Relaxed structures: Pbam Bi2Al4O9(010) on P63mc ZnO(11-20)

2 cells of Bi2Al4O9(010) on 3 of ZnO(11-20), with [001] along [1-100]; the film is strained by +1.4% and −1.4% in the plane and −0.1% along its normal. The learned potential PET-MAD placed the film on the substrate, for up to three pairs of terminations. DFT then relaxed up to 6 Å on each side of the interface, with the rest of the substrate held and the rest of the film rigid, and the same atoms of each slab alone.

The interface (40 Al, 20 Bi, 174 O and 84 Zn atoms), relaxed in r2SCAN+rVV10:
318
Lattice="0 5.5981 0 -15.6056 0 0 0 0 57.6" pbc="T T F"
O -12.363 0.98 6.738
O -7.161 0.98 6.738
O -1.959 0.98 6.738
O -14.964 4.628 6.741
O -9.762 4.628 6.741
O -4.56 4.628 6.741
Zn -10.541 0.711 6.984
Zn -5.339 0.711 6.984
Zn -0.137 0.711 6.984
Zn -13.14 4.895 6.986
Zn -7.938 4.895 6.986
Zn -2.737 4.895 6.986
Zn -13.005 1.911 8.309
Zn -7.803 1.911 8.309
Zn -2.601 1.911 8.309
Zn -10.404 3.692 8.307
Zn -5.202 3.692 8.307
Zn 0 3.692 8.307
O -14.975 1.843 8.36
O -9.773 1.843 8.36
O -4.571 1.843 8.36
O -12.373 3.761 8.359
O -7.171 3.761 8.359
O -1.97 3.761 8.359
O -12.387 0.95 9.956
Zn -10.413 0.916 9.99
O -7.186 0.95 9.956
Zn -5.211 0.916 9.99
O -1.984 0.95 9.956
Zn -0.009 0.916 9.99
O -14.988 4.651 9.957
Zn -13.013 4.683 9.992
O -9.786 4.651 9.957
Zn -7.811 4.683 9.992
O -4.584 4.651 9.957
Zn -2.61 4.683 9.992
O -14.978 1.866 11.579
Zn -13.003 1.866 11.579
O -9.776 1.866 11.579
Zn -7.801 1.866 11.579
O -4.574 1.866 11.579
Zn -2.599 1.866 11.579
Zn -15.604 3.732 11.579
O -12.377 3.732 11.579
Zn -10.402 3.732 11.579
O -7.175 3.732 11.579
Zn -5.2 3.732 11.579
O -1.974 3.732 11.579
Zn -15.604 0.933 13.195
O -12.377 0.933 13.195
Zn -10.402 0.933 13.195
O -7.175 0.933 13.195
Zn -5.2 0.933 13.195
O -1.974 0.933 13.195
O -14.978 4.665 13.195
Zn -13.003 4.665 13.195
O -9.776 4.665 13.195
Zn -7.801 4.665 13.195
O -4.574 4.665 13.195
Zn -2.599 4.665 13.195
O -14.978 1.866 14.811
Zn -13.003 1.866 14.811
O -9.776 1.866 14.811
Zn -7.801 1.866 14.811
O -4.574 1.866 14.811
Zn -2.599 1.866 14.811
Zn -15.604 3.732 14.811
O -12.377 3.732 14.811
Zn -10.402 3.732 14.811
O -7.175 3.732 14.811
Zn -5.2 3.732 14.811
O -1.974 3.732 14.811
Zn -15.604 0.933 16.427
O -12.377 0.933 16.427
Zn -10.402 0.933 16.427
O -7.175 0.933 16.427
Zn -5.2 0.933 16.427
O -1.974 0.933 16.427
O -14.978 4.665 16.427
Zn -13.003 4.665 16.427
O -9.776 4.665 16.427
Zn -7.801 4.665 16.427
O -4.574 4.665 16.427
Zn -2.599 4.665 16.427
O -14.978 1.866 18.043
Zn -13.003 1.866 18.043
O -9.776 1.866 18.043
Zn -7.801 1.866 18.043
O -4.574 1.866 18.043
Zn -2.599 1.866 18.043
Zn -15.604 3.732 18.043
O -12.377 3.732 18.043
Zn -10.402 3.732 18.043
O -7.175 3.732 18.043
Zn -5.2 3.732 18.043
O -1.974 3.732 18.043
Zn -15.604 0.933 19.659
O -12.377 0.933 19.659
Zn -10.402 0.933 19.659
O -7.175 0.933 19.659
Zn -5.2 0.933 19.659
O -1.974 0.933 19.659
O -14.978 4.665 19.659
Zn -13.003 4.665 19.659
O -9.776 4.665 19.659
Zn -7.801 4.665 19.659
O -4.574 4.665 19.659
Zn -2.599 4.665 19.659
O -14.978 1.866 21.275
Zn -13.003 1.866 21.275
O -9.776 1.866 21.275
Zn -7.801 1.866 21.275
O -4.574 1.866 21.275
Zn -2.599 1.866 21.275
Zn -15.604 3.732 21.275
O -12.377 3.732 21.275
Zn -10.402 3.732 21.275
O -7.175 3.732 21.275
Zn -5.2 3.732 21.275
O -1.974 3.732 21.275
Zn -15.602 0.935 22.888
Zn -10.408 0.947 22.9
O -7.166 0.925 22.873
Zn -5.192 0.901 22.869
O -1.972 0.918 22.881
O -12.382 0.968 22.91
O -4.579 4.631 22.909
O -14.969 4.673 22.873
Zn -12.995 4.698 22.869
O -9.775 4.681 22.88
Zn -7.8 4.663 22.888
Zn -2.605 4.652 22.899
O -4.559 1.801 24.494
O -14.982 1.869 24.494
Zn -13.008 1.938 24.514
O -9.782 1.878 24.512
Zn -7.812 1.869 24.458
Zn -2.582 1.85 24.494
Zn -10.385 3.749 24.494
O -7.179 3.73 24.494
Zn -5.205 3.662 24.515
O -1.979 3.722 24.512
Zn -0.009 3.73 24.459
O -12.362 3.8 24.494
Zn -5.201 0.786 26.049
Zn -13.003 4.817 26.049
Zn -15.584 0.923 26.146
O -7.168 0.937 26.082
O -1.961 0.906 26.125
O -14.971 4.663 26.084
O -9.764 4.694 26.123
Zn -7.781 4.676 26.145
Zn -10.412 0.945 26.173
O -12.377 1.082 26.169
O -4.574 4.522 26.169
Zn -2.61 4.655 26.172
Zn -7.934 2.103 27.436
Zn -0.134 3.497 27.437
Zn -2.738 1.986 27.551
Zn -10.539 3.614 27.551
O -4.573 1.603 27.696
O -14.902 1.852 27.688
O -9.765 1.921 27.721
Zn -12.99 2.157 27.738
Zn -5.188 3.453 27.741
O -7.101 3.749 27.689
O -1.964 3.679 27.721
O -12.373 4.004 27.697
Bi -5.896 0.323 29.453
Bi -13.698 5.297 29.454
O -12.7 1.54 29.619
O -4.896 4.082 29.617
O -4.545 1.327 30.599
O -12.346 4.297 30.603
Al -12.89 2.687 30.984
Al -5.087 2.936 30.983
O -14.67 2.837 31.306
O -6.868 2.789 31.306
O -14.687 0.058 31.364
O -6.883 5.567 31.367
Al -7.763 1.411 32.221
Al -15.59 1.468 32.185
Al -15.566 4.215 32.222
Al -7.787 4.158 32.186
O -11.996 2.242 32.415
O -4.194 3.382 32.413
O -8.989 2.785 32.548
O -1.187 2.842 32.548
O -1.102 0.039 32.621
O -8.905 5.588 32.622
Al -10.579 2.701 33.349
Al -2.776 2.926 33.348
Bi -12.853 0.085 33.356
Bi -5.051 5.541 33.356
O -14.581 1.442 33.734
O -6.779 4.184 33.736
O -6.796 1.403 33.76
O -14.601 4.224 33.762
O -2.905 1.47 34.39
O -10.708 4.159 34.389
O -10.609 1.371 34.511
O -2.808 4.257 34.509
Bi -1.275 0.106 34.771
Al -14.367 2.833 34.838
Al -6.564 2.792 34.838
Bi -9.078 5.522 34.771
O -12.722 2.809 35.436
O -4.919 2.819 35.436
O -12.741 0.027 35.526
O -4.939 0.005 35.526
Al -11.646 1.468 36.124
Al -3.843 1.468 36.124
O -15.546 2.806 36.124
O -7.743 2.806 36.124
Al -11.645 4.161 36.125
Al -3.842 4.161 36.125
O -10.543 0.014 36.686
O -2.74 0.014 36.686
O -10.568 2.816 36.824
O -2.765 2.816 36.824
Bi -14.224 0.023 37.449
Bi -6.421 0.023 37.449
Al -8.913 2.812 37.419
Al -1.111 2.812 37.419
O -12.636 1.41 37.8
O -4.833 1.41 37.8
O -12.635 4.212 37.793
O -4.832 4.212 37.793
O -8.735 1.41 38.498
O -0.932 1.41 38.498
O -8.73 4.211 38.5
O -0.927 4.211 38.5
Bi -10.321 0.017 38.846
Bi -2.518 0.017 38.846
Al -12.816 2.815 38.875
Al -5.013 2.815 38.875
O -14.471 2.815 39.469
O -6.669 2.815 39.469
O -14.444 0.015 39.609
O -6.641 0.015 39.609
Al -15.548 1.468 40.172
Al -7.746 1.468 40.172
O -11.643 2.818 40.169
O -3.841 2.818 40.169
Al -15.545 4.162 40.169
Al -7.742 4.162 40.169
O -8.847 0.018 40.732
O -1.044 0.018 40.732
O -8.821 2.816 40.871
O -1.018 2.816 40.871
Bi -12.969 0.013 41.497
Bi -5.166 0.013 41.497
Al -10.476 2.815 41.466
Al -2.673 2.815 41.466
O -14.559 1.418 41.84
O -6.756 1.418 41.84
O -14.552 4.219 41.845
O -6.75 4.219 41.845
O -10.656 1.419 42.549
O -2.853 1.419 42.549
O -10.656 4.218 42.544
O -2.853 4.218 42.544
Bi -9.068 0.01 42.892
Bi -1.265 0.01 42.892
Al -14.376 2.815 42.922
Al -6.574 2.815 42.922
O -12.722 2.813 43.518
O -4.919 2.813 43.518
O -12.749 0.017 43.658
O -4.946 0.017 43.658
Al -11.646 1.468 44.218
Al -3.843 1.468 44.218
O -15.546 2.806 44.218
O -7.743 2.806 44.218
Al -11.645 4.161 44.22
Al -3.842 4.161 44.22
O -10.543 0.014 44.78
O -2.74 0.014 44.78
O -10.562 2.808 44.903
O -2.759 2.808 44.903
Al -8.921 2.844 45.515
Al -1.119 2.844 45.515
Bi -14.226 5.553 45.545
Bi -6.423 5.553 45.545
O -12.657 1.38 45.835
O -4.855 1.38 45.835
O -12.589 4.187 45.924
O -4.787 4.187 45.924
O -8.703 1.442 46.608
O -0.9 1.442 46.608
O -8.696 4.236 46.604
O -0.894 4.236 46.604
Bi -10.465 0.133 46.964
Bi -2.662 0.133 46.964
Al -12.704 2.742 46.97
Al -4.901 2.742 46.97
O -14.389 0.05 47.681
O -6.586 0.05 47.681
O -14.28 2.847 47.779
O -6.477 2.847 47.779
O -11.258 2.345 47.867
O -3.455 2.345 47.867
Al -15.484 1.489 48.147
Al -7.681 1.489 48.147
Al -15.502 4.232 48.137
Al -7.699 4.232 48.137
O -8.594 2.871 49.005
O -0.791 2.871 49.005
O -8.461 0.091 49.103
O -0.659 0.091 49.103
Al -10.38 2.81 49.311
Al -2.578 2.81 49.311
O -10.914 4.433 49.667
O -3.111 4.433 49.667
O -10.576 1.699 50.632
O -2.774 1.699 50.632
Bi -9.676 5.521 50.861
Bi -1.873 5.521 50.861

The strained slab of Pbam Bi2Al4O9(010) alone (40 Al, 20 Bi and 90 O atoms), relaxed in r2SCAN+rVV10:
150
Lattice="0 5.5981 0 -15.6056 0 0 0 0 34.56" pbc="T T F"
Bi -13.64 5.527 6.589
Bi -5.837 5.527 6.589
O -12.706 1.688 6.824
O -4.903 1.687 6.824
O -12.382 4.434 7.75
O -4.579 4.434 7.751
Al -12.918 2.814 8.13
Al -5.115 2.814 8.13
O -14.81 0.092 8.37
O -7.007 0.092 8.37
O -14.707 2.874 8.435
O -6.903 2.873 8.436
Al -7.817 1.492 9.301
Al -0.014 1.492 9.301
Al -15.6 4.232 9.311
Al -7.798 4.231 9.311
O -12.047 2.363 9.582
O -4.244 2.363 9.582
O -9.022 2.848 9.668
O -1.219 2.848 9.668
O -8.919 0.05 9.758
O -1.116 0.05 9.759
Bi -12.849 0.134 10.476
Bi -5.046 0.133 10.476
Al -10.6 2.749 10.482
Al -2.797 2.749 10.482
O -14.603 1.445 10.844
O -6.8 1.445 10.843
O -14.602 4.239 10.847
O -6.799 4.238 10.846
O -10.708 4.194 11.528
O -2.905 4.193 11.528
O -10.631 1.391 11.619
O -2.828 1.391 11.619
Al -14.379 2.846 11.937
Al -6.576 2.846 11.937
Bi -9.077 5.558 11.898
Bi -1.275 5.558 11.898
O -12.753 0.034 12.636
O -4.95 0.034 12.635
O -12.738 2.814 12.553
O -4.934 2.814 12.552
Al -11.656 1.469 13.236
Al -3.853 1.469 13.236
O -15.556 2.807 13.236
O -7.753 2.807 13.236
Al -11.655 4.162 13.238
Al -3.852 4.162 13.238
O -10.552 0.016 13.798
O -2.75 0.016 13.798
O -10.578 2.818 13.937
O -2.775 2.818 13.937
Al -8.923 2.814 14.532
Al -1.12 2.814 14.532
Bi -14.233 0.024 14.561
Bi -6.431 0.024 14.561
O -12.645 1.411 14.912
O -4.843 1.411 14.912
O -12.645 4.213 14.906
O -4.842 4.213 14.906
O -8.745 1.411 15.611
O -0.942 1.411 15.611
O -8.74 4.212 15.612
O -0.937 4.212 15.612
Bi -10.331 0.018 15.958
Bi -2.528 0.018 15.958
Al -12.826 2.816 15.987
Al -5.023 2.816 15.987
O -14.481 2.816 16.581
O -6.678 2.816 16.581
O -14.454 0.016 16.721
O -6.651 0.016 16.721
Al -15.558 1.47 17.285
Al -7.755 1.47 17.285
O -11.653 2.819 17.281
O -3.85 2.819 17.281
Al -15.555 4.163 17.282
Al -7.752 4.163 17.282
O -8.856 0.019 17.844
O -1.054 0.019 17.844
O -8.831 2.817 17.984
O -1.028 2.817 17.984
Bi -12.978 0.015 18.61
Bi -5.176 0.015 18.61
Al -10.486 2.816 18.579
Al -2.683 2.816 18.579
O -14.568 1.419 18.952
O -6.765 1.419 18.952
O -14.562 4.22 18.957
O -6.759 4.22 18.957
O -10.666 1.42 19.662
O -2.863 1.42 19.662
O -10.665 4.219 19.657
O -2.862 4.219 19.657
Bi -9.078 0.012 20.004
Bi -1.275 0.012 20.004
Al -14.386 2.817 20.035
Al -6.583 2.817 20.035
O -12.732 2.815 20.631
O -4.929 2.815 20.631
O -12.759 0.019 20.771
O -4.956 0.019 20.771
Al -11.656 1.469 21.331
Al -3.853 1.469 21.331
O -15.556 2.807 21.331
O -7.753 2.807 21.331
Al -11.655 4.162 21.332
Al -3.852 4.162 21.332
O -10.552 0.016 21.893
O -2.75 0.016 21.893
O -10.572 2.809 22.015
O -2.769 2.809 22.015
Al -8.931 2.846 22.628
Al -1.128 2.846 22.628
Bi -14.235 5.555 22.657
Bi -6.432 5.555 22.657
O -12.667 1.381 22.948
O -4.864 1.381 22.948
O -12.599 4.189 23.037
O -4.796 4.189 23.037
O -8.713 1.443 23.721
O -0.91 1.443 23.721
O -8.706 4.237 23.716
O -0.903 4.237 23.716
Bi -10.475 0.134 24.076
Bi -2.672 0.134 24.076
Al -12.713 2.743 24.083
Al -4.91 2.743 24.083
O -14.398 0.051 24.793
O -6.596 0.051 24.793
O -14.29 2.848 24.891
O -6.487 2.848 24.891
O -11.267 2.346 24.98
O -3.464 2.346 24.98
Al -15.512 4.233 25.249
Al -7.709 4.233 25.249
Al -15.494 1.49 25.259
Al -7.691 1.49 25.259
O -8.604 2.873 26.118
O -0.801 2.873 26.118
O -8.471 0.092 26.216
O -0.668 0.092 26.216
Al -10.39 2.811 26.424
Al -2.587 2.811 26.424
O -10.924 4.435 26.779
O -3.121 4.435 26.779
O -10.586 1.7 27.745
O -2.783 1.7 27.745
Bi -9.686 5.522 27.974
Bi -1.883 5.522 27.974
